Relaxed structures from a DFT study of Al on Si's site next to In on Si's site in Si (Fd-3m)

They can include metastable forms and reference structures, such as a clean host or a free molecule. Learned potentials proposed many of the starting structures, and made any amorphous part.

A periodic cell (AlInSi254), relaxed in r2SCAN:
256
Lattice="-10.8885 10.8885 10.8885 10.8885 -10.8885 10.8885 10.8885 10.8885 -10.8885" pbc="T T T"
Si 9.527 9.53 -9.528
Si 10.894 8.174 -8.168
Si 9.535 6.818 -6.807
Si 6.806 14.964 -6.801
Si 8.149 8.167 -5.462
Si 5.445 5.45 -5.443
Si 13.61 8.165 -5.446
Si 10.886 10.888 -5.447
Si 8.167 13.605 -5.444
Si 5.448 16.289 -5.403
Si 4.088 4.093 -4.074
Si 9.529 4.084 -4.082
Si 6.802 6.809 -4.083
Si 12.244 6.803 -4.091
Si 9.498 9.529 -4.111
Si 6.792 12.247 -4.092
Si 4.08 14.943 -4.055
Si 10.846 8.161 -2.766
Si 5.445 2.723 -2.716
Si 16.334 2.727 -2.721
Si 2.719 5.449 -2.717
Si 8.159 5.441 -2.725
Si 13.602 5.431 -2.736
Si 5.44 8.167 -2.722
Si 2.72 10.886 -2.721
Si 8.146 10.886 -2.741
Si 5.442 13.592 -2.706
Si 2.723 16.314 -2.703
Si 4.08 1.362 -1.36
Si 14.973 1.362 -1.363
Si 6.802 4.083 -1.357
Si 12.244 4.075 -1.363
Si 4.082 6.807 -1.359
Si 9.519 6.8 -1.366
Si 14.945 6.799 -1.367
Si 6.801 9.527 -1.362
Si 12.185 9.527 -1.422
Si 4.08 12.238 -1.351
Si 9.496 12.253 -1.388
Si 6.8 14.971 -1.359
Si 9.535 1.359 -1.348
Si 1.362 14.962 -1.348
Si 13.424 8.082 -0.084
Si 10.894 -0.002 0.008
Si 16.331 0.002 0.001
Si 2.718 2.723 -0.001
Si 8.149 2.704 0.001
Si 13.61 2.721 -0.002
Si 5.44 5.444 0.001
Si 10.846 5.4 -0.005
Si 2.719 8.167 0.001
Si 8.161 8.162 -0.004
Si 0 10.888 -0.002
Si 5.444 10.884 0.005
Si 10.843 10.886 -0.043
Si 2.722 13.604 0.008
Si 8.159 13.611 -0.002
Si 0.017 16.349 0.001
Si 4.082 -1.362 1.362
Si 9.527 -1.362 1.364
Si 14.971 -1.361 1.361
Si 6.794 1.35 1.363
Si 1.362 1.359 1.36
Si 12.252 1.361 1.364
Si 17.694 1.362 1.358
Si -1.355 4.076 1.36
Si 4.08 4.082 1.36
Si 9.498 4.055 1.363
Si 14.968 4.08 1.364
Si 12.185 6.744 1.361
Si 1.359 6.803 1.358
Si 6.801 6.804 1.361
Si -1.359 9.53 1.364
Si 4.081 9.527 1.361
Si 9.52 9.524 1.358
Si 1.36 12.246 1.364
Si 6.803 12.25 1.363
Si -1.334 14.999 1.363
Si 4.083 14.971 1.364
Si 1.371 17.704 1.363
Si 5.443 -2.722 2.724
Si 10.886 -2.723 2.725
Si 2.722 -0.001 2.722
Si 8.164 -0.003 2.723
Si 13.61 0 2.721
Si 19.053 0.001 2.72
Si 0.003 2.718 2.722
Si 5.435 2.715 2.721
Si 10.886 2.719 2.722
Si 16.333 2.721 2.722
Si -2.71 5.431 2.729
Si 2.72 5.445 2.72
Si 8.146 5.425 2.72
Si 13.608 5.44 2.723
Si 10.843 8.123 2.72
Si 0 8.165 2.722
Si 5.444 8.171 2.718
Si -2.719 10.89 2.723
Si 2.721 10.887 2.721
Si 8.163 10.886 2.72
Si 0.002 13.612 2.722
Si 5.444 13.612 2.725
Si 2.724 16.333 2.723
Si -2.705 16.352 2.72
Si 4.085 -4.085 4.085
Si 9.527 -4.088 4.086
Si 14.969 -4.082 4.084
Si 1.363 -1.359 4.084
Si 6.806 -1.364 4.085
Si 12.25 -1.363 4.081
Si 17.682 -1.359 4.072
Si -1.361 1.359 4.081
Si 4.079 1.358 4.084
Si 9.527 1.359 4.082
Si 14.968 1.361 4.08
Si 1.362 4.082 4.081
Si 6.792 4.074 4.081
Si 12.246 4.081 4.085
Si 14.971 6.744 4.146
Si -1.354 6.803 4.088
Si 4.08 6.816 4.072
Si 9.496 6.778 4.087
Si 12.211 9.402 4.121
Si -4.024 9.527 4.146
Si 1.36 9.53 4.08
Si 6.803 9.529 4.084
Si 4.083 12.247 4.081
Si -1.36 12.251 4.085
Si -4.057 15.001 4.087
Si 1.362 14.97 4.082
Si 5.446 -5.443 5.449
Si 8.164 -2.725 5.449
Si 13.607 -2.723 5.446
Si 5.445 -0.001 5.443
Si 10.892 0 5.44
Si 16.323 -0.002 5.437
Si 2.721 2.723 5.441
Si 8.167 2.722 5.439
Si 13.61 2.719 5.446
Si 0.004 5.442 5.444
Si 10.885 5.44 5.447
Si 5.442 5.46 5.426
Si 2.723 8.174 5.437
Si 8.159 8.164 5.445
Si 0.002 10.888 5.446
Si 5.444 10.891 5.446
Si 10.886 10.864 5.446
Si -2.719 13.613 5.447
Si 2.721 13.606 5.44
Si -0.001 16.331 5.439
Si 13.612 8.123 5.489
Si -2.68 8.161 5.486
Si -5.402 10.886 5.489
Si 6.797 -4.076 6.819
Si 12.245 -4.088 6.804
Si 4.079 -1.358 6.802
Si 9.534 -1.362 6.798
Si 14.968 -1.362 6.805
Si 1.358 1.363 6.803
Si 6.806 1.365 6.798
Si 12.25 1.359 6.804
Si -1.363 4.084 6.802
Si 4.08 4.111 6.777
Si 9.525 4.08 6.806
Si -4.079 6.8 6.813
Si 1.362 6.818 6.796
Si 6.8 6.807 6.805
Si 12.245 6.778 6.835
Si -6.804 9.524 6.812
Si -1.334 9.529 6.833
Si 4.083 9.53 6.805
Si 9.517 9.522 6.815
Si 1.362 12.248 6.804
Si -4.057 12.253 6.835
Si 6.809 12.252 6.804
Si 4.083 14.964 6.798
Si 5.448 2.763 8.123
Si 2.723 5.464 8.148
Si 8.162 -5.442 8.169
Si 5.429 -2.708 8.184
Si 10.882 -2.725 8.168
Si 2.72 0.001 8.162
Si 8.179 0.007 8.153
Si -0.004 2.725 8.163
Si 10.893 2.722 8.165
Si -2.721 5.441 8.172
Si 8.168 5.45 8.164
Si -5.442 8.162 8.171
Si 0.017 8.167 8.183
Si 5.442 8.169 8.167
Si 10.886 8.164 8.172
Si -8.165 10.886 8.168
Si -2.705 10.886 8.186
Si 2.724 10.889 8.167
Si 8.161 10.89 8.171
Si -0.001 13.605 8.165
Si 9.527 -9.525 9.523
Si 6.797 -6.792 9.535
Si 12.245 -6.807 9.523
Si 9.513 -4.076 9.535
Si 12.247 -1.364 9.526
Si 6.81 -1.335 9.521
Si 4.083 1.424 9.467
Si 9.534 1.365 9.525
Si 1.357 4.113 9.501
Si 6.809 4.09 9.522
Si -6.806 6.804 9.531
Si -1.362 6.809 9.53
Si 4.083 6.808 9.526
Si 9.527 6.808 9.531
Si -9.529 9.529 9.529
Si -4.083 9.527 9.531
Si 1.371 9.529 9.538
Si 6.802 9.528 9.53
Si 5.527 0.185 10.805
Si 2.723 2.766 10.845
Si 10.886 -10.886 10.888
Si 8.164 -8.161 10.886
Si 5.429 -5.427 10.903
Si 10.882 -5.443 10.886
Si 8.148 -2.708 10.903
Si 8.209 2.763 10.884
Si -5.446 5.444 10.891
Si 5.447 5.448 10.885
Si -0.002 5.45 10.887
Si -8.163 8.171 10.888
Si -2.723 8.167 10.891
Si 2.725 8.166 10.894
Si 8.165 8.169 10.89
Si -5.45 10.884 10.888
In 4.203 -1.482 12.129
Si 1.322 1.399 12.124
Si 6.865 1.424 12.249
Si -1.372 4.093 12.244
Si 4.085 4.089 12.247
Si 6.805 6.808 12.249
Si 6.81 -4.09 12.276
Si -4.087 6.807 12.25
Si 1.359 6.806 12.251
Si -0.003 2.724 13.587
Si 5.487 2.766 13.608
Si -2.728 5.449 13.613
Si 2.723 5.446 13.608
Si 5.438 8.166 13.606
Si 5.527 -2.806 13.796
Al 2.519 0.202 13.813
Si -1.346 1.349 14.959
Si 4.207 1.399 15.009
Si -4.08 4.082 14.975
Si 1.372 4.067 14.959
Si -2.712 2.716 16.327
Si 2.745 2.724 16.335
Si 0.005 5.432 16.327
Si 1.372 1.349 17.677
Si -1.361 4.081 17.692
Si 0.005 2.716 19.043

A periodic cell (AlInSi254, charge -1, net moment 1 μB), relaxed in r2SCAN:
256
Lattice="-10.8885 10.8885 10.8885 10.8885 -10.8885 10.8885 10.8885 10.8885 -10.8885" pbc="T T T"
Si 9.527 9.529 -9.528
Si 10.893 8.174 -8.166
Si 9.533 6.815 -6.807
Si 6.807 14.968 -6.801
Si 8.151 8.168 -5.459
Si 5.445 5.447 -5.442
Si 8.166 13.607 -5.444
Si 5.443 16.298 -5.41
Si 4.081 4.102 -4.064
Si 9.527 4.083 -4.083
Si 6.802 6.808 -4.084
Si 12.245 6.802 -4.087
Si 9.502 9.527 -4.106
Si 6.793 12.248 -4.09
Si 4.082 14.948 -4.058
Si 10.854 8.167 -2.756
Si 5.444 2.724 -2.719
Si 16.334 2.726 -2.721
Si 8.162 5.443 -2.723
Si 13.61 5.422 -2.744
Si 2.721 5.457 -2.709
Si 5.442 8.168 -2.721
Si 2.72 10.887 -2.721
Si 8.15 10.889 -2.737
Si 5.442 13.595 -2.707
Si 2.721 16.318 -2.706
Si 4.08 1.361 -1.362
Si 9.534 1.359 -1.351
Si 14.972 1.364 -1.362
Si 6.802 4.082 -1.359
Si 12.245 4.08 -1.364
Si 4.082 6.813 -1.353
Si 9.522 6.802 -1.364
Si 14.944 6.787 -1.379
Si 6.804 9.527 -1.361
Si 12.199 9.52 -1.403
Si 4.081 12.239 -1.351
Si 9.504 12.248 -1.379
Si 1.362 14.964 -1.35
Si 6.801 14.971 -1.358
Si 13.469 8.075 -0.091
Si 10.894 -0.001 0.008
Si 16.327 0.002 0.004
Si 2.719 2.723 -0.001
Si 8.151 2.706 0.001
Si 13.61 2.724 -0.001
Si 5.443 5.445 0.002
Si 10.854 5.41 0.001
Si 2.719 8.17 0.004
Si 8.166 8.166 0
Si 5.445 10.885 0.005
Si 10.861 10.894 -0.029
Si 2.722 13.604 0.008
Si 0.014 16.347 0.002
Si 4.081 -1.36 1.362
Si 9.527 -1.362 1.363
Si 14.97 -1.361 1.362
Si 1.365 1.356 1.36
Si 6.795 1.351 1.363
Si 12.251 1.363 1.363
Si 17.693 1.363 1.36
Si -1.347 4.068 1.363
Si 4.081 4.082 1.36
Si 9.502 4.06 1.361
Si 14.969 4.085 1.363
Si 1.357 6.804 1.36
Si 6.804 6.805 1.361
Si 12.2 6.763 1.354
Si -1.364 9.529 1.364
Si 4.082 9.527 1.362
Si 9.529 9.527 1.36
Si 1.358 12.246 1.364
Si 6.806 12.25 1.363
Si -1.338 14.996 1.361
Si 4.083 14.971 1.364
Si 1.369 17.704 1.363
Si 5.439 -2.718 2.725
Si 10.886 -2.724 2.724
Si 2.723 -0.002 2.724
Si 8.164 -0.002 2.724
Si 13.611 0 2.72
Si 19.053 0.001 2.721
Si 0.009 2.712 2.722
Si 5.435 2.716 2.722
Si 10.887 2.722 2.722
Si 16.332 2.724 2.722
Si -2.7 5.421 2.723
Si 2.72 5.445 2.721
Si 8.15 5.429 2.722
Si 13.61 5.449 2.722
Si 10.861 8.137 2.728
Si -0.003 8.165 2.722
Si 5.445 8.171 2.719
Si 2.72 10.886 2.72
Si 8.168 10.888 2.722
Si 0 13.611 2.723
Si 5.445 13.612 2.724
Si -2.708 16.348 2.721
Si 2.723 16.334 2.724
Si 4.083 -4.084 4.087
Si 9.526 -4.086 4.087
Si 14.969 -4.085 4.084
Si 1.363 -1.359 4.086
Si 6.805 -1.362 4.087
Si 12.254 -1.363 4.078
Si 17.683 -1.36 4.073
Si -1.36 1.359 4.083
Si 4.08 1.358 4.086
Si 9.529 1.361 4.081
Si 14.968 1.362 4.08
Si 1.362 4.081 4.083
Si 6.794 4.076 4.081
Si 12.249 4.086 4.083
Si -1.358 6.802 4.088
Si 4.081 6.815 4.073
Si 9.505 6.786 4.082
Si 14.978 6.762 4.133
Si 12.199 9.447 4.133
Si -4.042 9.52 4.133
Si 1.358 9.529 4.08
Si 6.806 9.529 4.084
Si -1.365 12.248 4.083
Si 4.084 12.243 4.078
Si -4.065 14.993 4.082
Si 1.361 14.97 4.082
Si 5.445 -5.444 5.448
Si 2.721 -2.723 5.447
Si 8.165 -2.725 5.449
Si 13.608 -2.724 5.445
Si -0.002 0 5.445
Si 5.444 -0.001 5.446
Si 10.897 -0.001 5.435
Si 16.324 -0.001 5.438
Si 2.72 2.722 5.445
Si 8.166 2.722 5.441
Si 13.609 2.722 5.445
Si 0.002 5.443 5.445
Si 10.886 5.444 5.446
Si 5.442 5.458 5.429
Si 2.722 8.173 5.438
Si 8.163 8.165 5.447
Si -0.001 10.888 5.445
Si 5.445 10.89 5.446
Si -2.723 13.612 5.446
Si 2.722 13.6 5.435
Si -0.001 16.332 5.441
Si 13.604 8.137 5.471
Si -2.689 8.166 5.478
Si -5.416 10.893 5.471
Si 10.872 10.863 5.46
Si 9.527 -6.806 6.805
Si 6.797 -4.076 6.817
Si 12.246 -4.086 6.806
Si 4.08 -1.359 6.808
Si 9.542 -1.361 6.791
Si 14.969 -1.362 6.805
Si 1.36 1.36 6.809
Si 6.807 1.365 6.802
Si 12.25 1.361 6.804
Si -1.362 4.083 6.805
Si 4.082 4.107 6.782
Si 9.527 4.083 6.805
Si -4.081 6.802 6.811
Si 1.362 6.815 6.798
Si 6.802 6.808 6.805
Si 12.25 6.786 6.827
Si -1.339 9.527 6.83
Si 4.083 9.529 6.805
Si 9.507 9.529 6.825
Si -4.065 12.248 6.827
Si 1.361 12.247 6.803
Si 6.807 12.252 6.806
Si 4.081 14.956 6.791
Si 8.188 0 8.144
Si 5.443 2.755 8.132
Si 8.163 -5.443 8.169
Si 5.434 -2.712 8.183
Si 10.884 -2.725 8.167
Si 2.721 -0.001 8.171
Si -0.003 2.724 8.167
Si 10.891 2.722 8.166
Si -2.722 5.443 8.171
Si 8.167 5.448 8.165
Si 2.721 5.459 8.152
Si -5.446 8.166 8.166
Si 0.014 8.167 8.181
Si 5.441 8.167 8.168
Si 10.885 8.166 8.169
Si -2.708 10.888 8.182
Si 2.723 10.889 8.167
Si 8.152 10.888 8.179
Si 0 13.607 8.166
Si 9.525 -9.525 9.525
Si 6.797 -6.794 9.536
Si 12.246 -6.805 9.525
Si 9.515 -4.076 9.535
Si 12.246 -1.362 9.527
Si 6.823 -1.334 9.509
Si 4.089 1.41 9.485
Si 9.531 1.364 9.525
Si 1.361 4.104 9.509
Si 6.808 4.087 9.524
Si -6.806 6.805 9.529
Si -1.361 6.808 9.531
Si 4.082 6.805 9.528
Si 9.528 6.808 9.53
Si -4.084 9.527 9.528
Si 1.37 9.529 9.537
Si 6.796 9.528 9.536
Si 5.534 0.14 10.797
Si 10.886 -10.887 10.887
Si 8.165 -8.163 10.887
Si 5.434 -5.428 10.899
Si 10.884 -5.444 10.887
Si 8.15 -2.713 10.899
Si 10.886 -0.001 10.888
Si -2.726 2.725 10.888
Si 2.716 2.748 10.86
Si 8.2 2.755 10.889
Si -5.447 5.446 10.89
Si -0.003 5.447 10.888
Si 5.443 5.443 10.889
Si -8.165 8.171 10.888
Si -2.725 8.168 10.89
Si 2.724 8.164 10.894
Si 8.164 8.168 10.89
Si -5.451 10.885 10.887
In 4.145 -1.424 12.187
Si 1.311 1.41 12.171
Si 6.847 1.41 12.243
Si 4.083 4.081 12.249
Si 6.804 6.806 12.249
Si 6.823 -4.102 12.278
Si -1.381 4.102 12.252
Si -4.093 6.814 12.251
Si 1.359 6.803 12.252
Si 8.161 -0.001 13.61
Si -0.016 2.737 13.586
Si 5.472 2.748 13.616
Si 2.722 5.441 13.61
Si -2.736 5.457 13.611
Si 5.438 8.165 13.607
Al 2.589 0.129 13.741
Si 5.534 -2.813 13.751
Si -1.348 1.354 14.965
Si 4.162 1.408 15.02
Si -4.081 4.084 14.975
Si 1.367 4.068 14.966
Si -2.714 2.716 16.328
Si 2.747 2.736 16.348
Si 0.004 5.435 16.328
Si 4.083 -1.362 17.692
Si 1.367 1.354 17.68
Si 0.004 2.716 19.046
Si 2.722 -0.001 19.052
Si 1.359 -1.359 20.415

A periodic cell (AlInSi254, charge -2), relaxed in r2SCAN:
256
Lattice="-10.8885 10.8885 10.8885 10.8885 -10.8885 10.8885 10.8885 10.8885 -10.8885" pbc="T T T"
Si 8.18 10.886 -8.163
Si 6.811 9.528 -6.806
In 12.246 9.524 -6.802
Si 5.445 5.443 -5.443
Si 10.891 5.457 -5.447
Si 8.178 8.17 -5.447
Si 5.449 10.888 -5.444
Si 13.691 8.071 -5.348
Si 10.792 10.97 -5.349
Si 4.084 4.086 -4.083
Si 9.532 4.09 -4.089
Si 14.974 4.084 -4.079
Si 6.811 6.811 -4.089
Si 4.086 9.528 -4.084
Si 6.805 12.252 -4.079
Si 12.273 6.771 -4.048
Si 9.492 9.552 -4.048
Si 5.44 2.718 -2.718
Si 10.887 2.723 -2.72
Si 16.332 2.721 -2.722
Si 8.167 5.445 -2.723
Si 13.603 5.411 -2.688
Si 5.445 8.166 -2.72
Si 10.891 8.17 -2.734
Si 2.722 10.888 -2.722
Si 8.132 10.881 -2.688
Si 5.442 13.61 -2.722
Si 9.527 1.363 -1.363
Si 14.972 1.359 -1.358
Si 6.805 4.083 -1.361
Si 4.084 6.805 -1.363
Si 9.532 6.811 -1.367
Si 1.361 9.527 -1.36
Si 4.08 12.251 -1.358
Si 4.074 17.684 -1.371
Si 4.082 1.361 -1.349
Si 12.252 4.058 -1.336
Si 6.779 9.53 -1.336
Si 10.885 -0.001 0.001
Si 16.335 0 0.001
Si 21.764 0.011 -0.006
Si 8.161 2.718 0.004
Si 13.609 2.705 0.017
Si 2.698 2.756 -0.033
Si 5.44 5.44 0.004
Si 10.887 5.443 -0.001
Si 2.721 8.164 0.001
Si 8.164 8.166 -0.001
Si 0.005 10.889 0.006
Si 5.427 10.888 0.017
Si 2.722 13.614 0.001
Si 2.732 19.042 -0.006
Si 1.327 1.423 1.299
Si 1.344 17.673 1.334
Si 9.522 -1.36 1.361
Si 14.974 -1.36 1.364
Si 6.793 1.361 1.362
Si 12.247 1.351 1.371
Si 17.701 1.357 1.366
Si -1.372 4.094 1.369
Si 4.082 4.072 1.362
Si 9.527 4.086 1.36
Si 14.972 4.08 1.364
Si 1.362 6.8 1.361
Si 6.807 6.805 1.36
Si 12.25 6.806 1.358
Si -1.353 9.527 1.37
Si 4.073 9.526 1.371
Si 9.528 9.528 1.358
Si 1.362 12.253 1.364
Si 6.802 12.251 1.364
Si 4.078 14.98 1.366
Al 2.823 0.101 2.621
Si -0.096 18.959 2.641
Si 10.884 -2.718 2.725
Si 16.337 -2.722 2.722
Si 8.158 0.001 2.722
Si 13.612 -0.003 2.726
Si -0.013 2.728 2.711
Si 10.885 2.722 2.723
Si 16.335 2.722 2.722
Si 5.477 2.756 2.746
Si 2.722 5.437 2.722
Si 13.609 5.445 2.721
Si 8.19 5.468 2.724
Si 0.004 8.163 2.725
Si 5.443 8.164 2.723
Si 10.897 8.175 2.72
Si -2.722 10.889 2.723
Si 2.718 10.89 2.726
Si 8.166 10.888 2.721
Si -0.001 13.616 2.722
Si 5.443 13.614 2.722
Si 2.719 16.347 2.725
Si 9.524 -4.083 4.084
Si 14.974 -4.082 4.083
Si 6.793 -1.36 4.082
Si 12.248 -1.358 4.081
Si -1.382 1.389 4.1
Si 4.145 1.423 4.116
Si 9.522 1.361 4.082
Si 14.974 1.358 4.082
Si 1.362 4.072 4.082
Si 6.837 4.116 4.076
Si 12.248 4.083 4.083
Si -1.361 6.803 4.084
Si 4.083 6.8 4.082
Si 9.543 6.821 4.083
Si -4.084 9.528 4.084
Si 1.363 9.526 4.081
Si 6.804 9.527 4.083
Si -1.361 12.253 4.083
Si 4.08 12.253 4.082
Si 1.361 14.978 4.083
Si -1.396 17.659 4.059
Si 10.887 -5.442 5.442
Si 8.159 -2.719 5.442
Si 13.612 -2.713 5.436
Si 10.884 -0.003 5.44
Si -2.745 2.744 5.438
Si 8.164 2.725 5.445
Si 13.61 2.717 5.438
Si 0.002 5.438 5.442
Si 5.446 5.443 5.445
Si 10.89 5.447 5.445
Si -2.72 8.166 5.442
Si 2.719 8.163 5.44
Si 8.168 8.168 5.445
Si -5.445 10.888 5.447
Si 0.008 10.89 5.436
Si 5.438 10.889 5.439
Si -2.724 13.612 5.445
Si 2.721 13.616 5.445
Si 5.45 0.011 5.457
Si 2.732 2.728 5.457
Si 9.529 -6.807 6.805
Si 6.804 -4.085 6.807
Si 12.25 -4.067 6.79
Si 4.11 -1.377 6.826
Si 9.524 -1.362 6.805
Si 1.344 1.389 6.826
Si 6.815 1.353 6.816
Si 12.249 1.352 6.797
Si -1.363 4.083 6.807
Si 4.074 4.094 6.816
Si 9.527 4.081 6.803
Si 14.969 4.078 6.798
Si -4.086 6.808 6.805
Si 1.36 6.802 6.805
Si 6.803 6.806 6.803
Si 12.248 6.806 6.808
Si -6.806 9.529 6.811
Si -1.346 9.528 6.79
Si 4.074 9.527 6.797
Si 9.527 9.527 6.808
Si 6.799 12.247 6.798
Si -4.081 12.251 6.806
Si 1.361 12.253 6.805
Si 13.608 -5.42 8.143
Si -2.699 10.887 8.143
Si 10.887 -8.164 8.168
Si 8.167 -5.444 8.166
Si 5.466 -2.715 8.189
Si 10.887 -2.72 8.164
Si 2.719 -0.003 8.153
Si 8.176 0.002 8.178
Si 0.006 2.744 8.189
Si 5.443 2.722 8.164
Si 10.89 2.71 8.155
Si -2.722 5.445 8.166
Si 8.166 5.445 8.166
Si 13.612 5.433 8.156
Si 2.723 5.455 8.178
Si -5.442 8.166 8.168
Si 0.001 8.166 8.164
Si 5.432 8.168 8.155
Si 10.891 8.169 8.173
Si -8.166 10.889 8.174
Si 2.721 10.889 8.166
Si 8.154 10.89 8.156
Si 6.806 -6.807 9.529
Si 12.257 -6.773 9.495
Si 4.085 -4.087 9.527
Si 9.529 -4.083 9.53
Si 1.361 -1.361 9.521
Si 6.824 -1.363 9.546
Si -1.365 1.364 9.527
Si 4.078 1.357 9.52
Si 9.534 1.359 9.533
Si -4.086 4.085 9.529
Si 1.358 4.102 9.546
Si 6.803 4.081 9.526
Si 12.247 4.065 9.508
Si -1.361 6.808 9.53
Si 4.08 6.813 9.533
Si 9.525 6.804 9.528
Si -9.527 9.529 9.539
Si -4.051 9.535 9.495
Si 1.36 9.528 9.528
Si 6.787 9.525 9.508
Si 9.517 12.241 9.517
Si 8.169 -8.167 10.889
Si 5.443 -5.444 10.89
Si 10.887 -5.446 10.886
Si 2.721 -2.722 10.884
Si 8.177 -2.72 10.901
Si -0.001 0 10.884
Si 5.443 0 10.886
Si -2.722 2.722 10.89
Si 2.722 2.722 10.886
Si 8.166 2.721 10.889
Si -5.445 5.447 10.889
Si 5.442 5.445 10.889
Si 10.895 5.422 10.867
Si 0.001 5.456 10.901
Si -2.724 8.166 10.886
Si 2.722 8.172 10.894
Si 8.143 8.173 10.867
Si -5.411 10.865 10.855
Si 4.08 -1.36 12.246
Si 1.362 1.358 12.246
Si 6.802 1.359 12.249
Si 4.08 4.08 12.249
Si 9.523 4.084 12.247
Si 6.805 6.802 12.247
Si -6.744 9.494 12.187
Si 9.506 9.511 12.222
Si 6.799 -4.076 12.252
Si -1.354 4.078 12.252
Si -4.073 6.795 12.258
Si 1.36 6.814 12.258
Si 8.154 -5.434 13.609
Si 5.438 -2.716 13.61
Si 2.718 -0.003 13.609
Si 0.005 2.717 13.61
Si 5.427 2.705 13.611
Si -2.712 5.433 13.609
Si 2.722 5.445 13.612
Si 8.132 5.411 13.618
Si -5.439 8.154 13.6
Si 6.787 -6.786 14.974
Si 4.074 -4.075 14.972
Si 1.363 -1.358 14.973
Si -1.353 1.352 14.972
Si 4.073 1.351 14.974
Si -4.065 4.065 14.974
Si 1.361 4.083 14.973
Si 6.779 4.058 14.969
Si -6.778 6.785 14.988
Si 5.432 -5.433 16.331
Si 2.719 -2.718 16.336
Si 0.004 -0.003 16.336
Si -2.711 2.71 16.331
Si 2.721 2.722 16.336
Si -5.423 5.422 16.326
Si 1.362 1.361 17.699
